Relaxed surfaces of YIrGe (Pnma)

Miller indices refer to the conventional cell with roughly a = 6.9 Å, b = 4.3 Å, c = 7.6 Å. A slab's termination, or an adsorbate's site, needn't be the most stable one. Unless it was free, the lattice is the bulk crystal's, which may come from another functional.

A (101) slab with Ge4Y2 beyond the crystal's formula (10 Ge, 6 Ir and 8 Y atoms), relaxed in r2SCAN:
24
Lattice="4.2895 0 0 0 10.2464 0 0 0 23.6221" pbc="T T F"
Ge 3.217 2.073 7.322
Y 1.072 4.295 7.755
Y 3.217 9.409 7.789
Ge 1.072 7.355 7.879
Ir 3.217 6.368 8.608
Ge 1.072 1.419 8.741
Ge 3.217 4.134 9.799
Ir 1.072 9.377 9.771
Ge 3.217 8.24 10.619
Ir 1.072 3.246 10.725
Y 1.072 6.183 10.731
Y 3.217 1.147 10.854
Y 1.072 9.099 12.769
Y 3.217 4.063 12.891
Ir 3.217 7.001 12.897
Ge 1.072 2.006 13.003
Ge 1.072 6.113 13.823
Ir 3.217 0.87 13.851
Ge 3.217 8.828 14.882
Ir 1.072 3.879 15.014
Ge 3.217 2.891 15.743
Y 1.072 0.837 15.833
Y 3.217 5.951 15.867
Ge 1.072 8.173 16.3

A (101) slab with Ge4Y2 beyond the crystal's formula (18 Ge, 14 Ir and 16 Y atoms), relaxed in r2SCAN:
48
Lattice="8.5789 0 0 0 10.2464 0 0 0 23.6221" pbc="T T F"
Ge 3.216 2.182 7.38
Y 0.989 4.341 7.746
Y 5.44 4.381 7.781
Ge 1.09 7.389 7.816
Y 3.228 9.459 7.785
Ge 5.36 7.417 7.907
Y 7.502 9.574 7.859
Ir 7.514 2.363 8.475
Ir 3.217 6.39 8.609
Ir 7.522 6.462 8.555
Ge 1.14 1.356 8.729
Ge 5.301 1.381 8.702
Ge 3.204 4.1 9.698
Ir 1.081 9.298 9.71
Ir 5.362 9.346 9.786
Ge 7.514 4.341 9.959
Ir 1.057 3.188 10.636
Ge 3.224 8.247 10.635
Ir 5.361 3.255 10.658
Y 1.113 6.211 10.714
Ge 7.505 8.235 10.667
Y 3.243 1.136 10.842
Y 5.325 6.221 10.808
Y 7.471 1.095 10.947
Y 1.108 9.152 12.675
Y 3.254 4.026 12.814
Y 5.336 9.111 12.78
Y 7.466 4.035 12.908
Ge 1.074 2.011 12.955
Ge 5.355 1.999 12.987
Ir 3.218 6.992 12.964
Ir 7.521 7.059 12.986
Ge 1.065 5.905 13.663
Ir 3.217 0.9 13.836
Ir 7.498 0.949 13.912
Ge 5.375 6.147 13.924
Ge 3.278 8.866 14.92
Ge 7.439 8.891 14.894
Ir 5.361 3.856 15.013
Ir 1.057 3.784 15.067
Ir 1.065 7.883 15.147
Ge 3.219 2.83 15.715
Y 1.077 0.673 15.763
Y 5.351 0.787 15.837
Ge 7.489 2.858 15.806
Y 3.139 5.865 15.841
Y 7.59 5.905 15.876
Ge 5.363 8.064 16.242

A (101) slab with Ge12Y6 beyond the crystal's formula (22 Ge, 10 Ir and 16 Y atoms), relaxed in r2SCAN:
48
Lattice="8.5789 0 0 0 10.2464 0 0 0 24.5276" pbc="T T F"
Ge 7.48 9.758 7.643
Ge 5.351 4.525 7.706
Ge 1.078 4.581 7.734
Ge 3.251 9.752 7.658
Ge 1.074 8.787 8.423
Y 1.072 1.604 8.533
Y 3.273 6.74 8.515
Y 7.444 6.73 8.533
Ir 5.369 8.939 8.526
Y 5.355 1.579 8.624
Ge 3.199 3.599 8.893
Ge 7.519 3.588 8.881
Ge 5.351 7.59 10.64
Y 5.384 4.623 10.744
Y 3.222 9.682 10.718
Y 7.494 9.671 10.705
Y 1.05 4.605 10.754
Ge 1.08 7.53 10.788
Ir 3.225 2.433 11.159
Ir 7.501 2.429 11.159
Ge 5.361 1.247 11.742
Ge 1.073 1.267 11.673
Ir 7.488 6.781 11.712
Ir 3.233 6.844 11.774
Ge 3.218 4.391 12.786
Ir 5.346 9.041 12.754
Ir 1.091 9.103 12.816
Ge 7.506 4.371 12.854
Ir 1.078 3.209 13.369
Ir 5.354 3.205 13.369
Ge 7.498 8.354 13.739
Y 3.195 1.015 13.783
Y 7.529 1.033 13.774
Y 1.085 6.213 13.822
Y 5.357 6.202 13.809
Ge 3.228 8.294 13.888
Ge 5.38 2.038 15.635
Ge 1.06 2.05 15.647
Y 3.224 4.059 15.904
Y 7.507 4.034 15.995
Ir 3.21 6.945 16.001
Y 5.306 9.144 16.012
Y 1.135 9.154 15.995
Ge 7.505 7.097 16.104
Ge 3.228 1.113 16.821
Ge 7.501 1.057 16.794
Ge 1.099 6.126 16.884
Ge 5.328 6.133 16.87

A (101) slab (8 Ge, 8 Ir and 8 Y atoms), relaxed in r2SCAN:
24
Lattice="4.2895 0 0 0 10.2464 0 0 0 23.6221" pbc="T T F"
Y 1.072 4.291 7.732
Ge 1.072 7.351 7.69
Y 3.217 9.552 7.743
Ir 3.217 2.369 8.431
Ge 1.072 1.235 8.619
Ir 3.217 6.824 8.811
Ir 1.072 9.011 9.67
Ge 3.217 4.412 9.781
Ir 1.072 3.199 10.447
Y 3.217 1.045 10.851
Y 1.072 6.21 10.865
Ge 3.217 8.257 10.854
Ge 1.072 1.989 12.768
Y 3.217 4.036 12.757
Y 1.072 9.201 12.772
Ir 3.217 7.047 13.175
Ge 1.072 5.834 13.841
Ir 3.217 1.235 13.952
Ir 1.072 3.423 14.811
Ge 3.217 9.012 15.003
Ir 1.072 7.877 15.191
Y 1.072 0.694 15.879
Ge 3.217 2.896 15.932
Y 3.217 5.955 15.89

A (101) slab with Ge4Y4 beyond the crystal's formula (12 Ge, 8 Ir and 12 Y atoms), relaxed in r2SCAN:
32
Lattice="4.2895 0 0 0 10.2464 0 0 0 28.303" pbc="T T F"
Ge 1.072 8.872 7.912
Y 3.217 6.836 8.014
Y 1.072 1.807 8.121
Ge 3.217 3.74 8.136
Y 1.072 4.615 10.01
Y 3.217 9.665 10.018
Ge 1.072 7.526 10.096
Ir 3.217 2.393 10.438
Ge 1.072 1.223 11.084
Ir 3.217 6.825 11.193
Ge 3.217 4.365 12.05
Ir 1.072 9.057 12.147
Ir 1.072 3.193 12.706
Y 3.217 1.052 13.129
Y 1.072 6.211 13.202
Ge 3.217 8.256 13.259
Ge 1.072 1.99 15.044
Y 3.217 4.035 15.101
Y 1.072 9.194 15.174
Ir 3.217 7.053 15.597
Ir 3.217 1.19 16.156
Ge 1.072 5.881 16.253
Ir 1.072 3.421 17.11
Ge 3.217 9.023 17.219
Ir 1.072 7.853 17.865
Ge 3.217 2.72 18.207
Y 1.072 0.581 18.285
Y 3.217 5.631 18.293
Ge 1.072 6.506 20.167
Y 3.217 8.44 20.182
Y 1.072 3.41 20.289
Ge 3.217 1.375 20.391
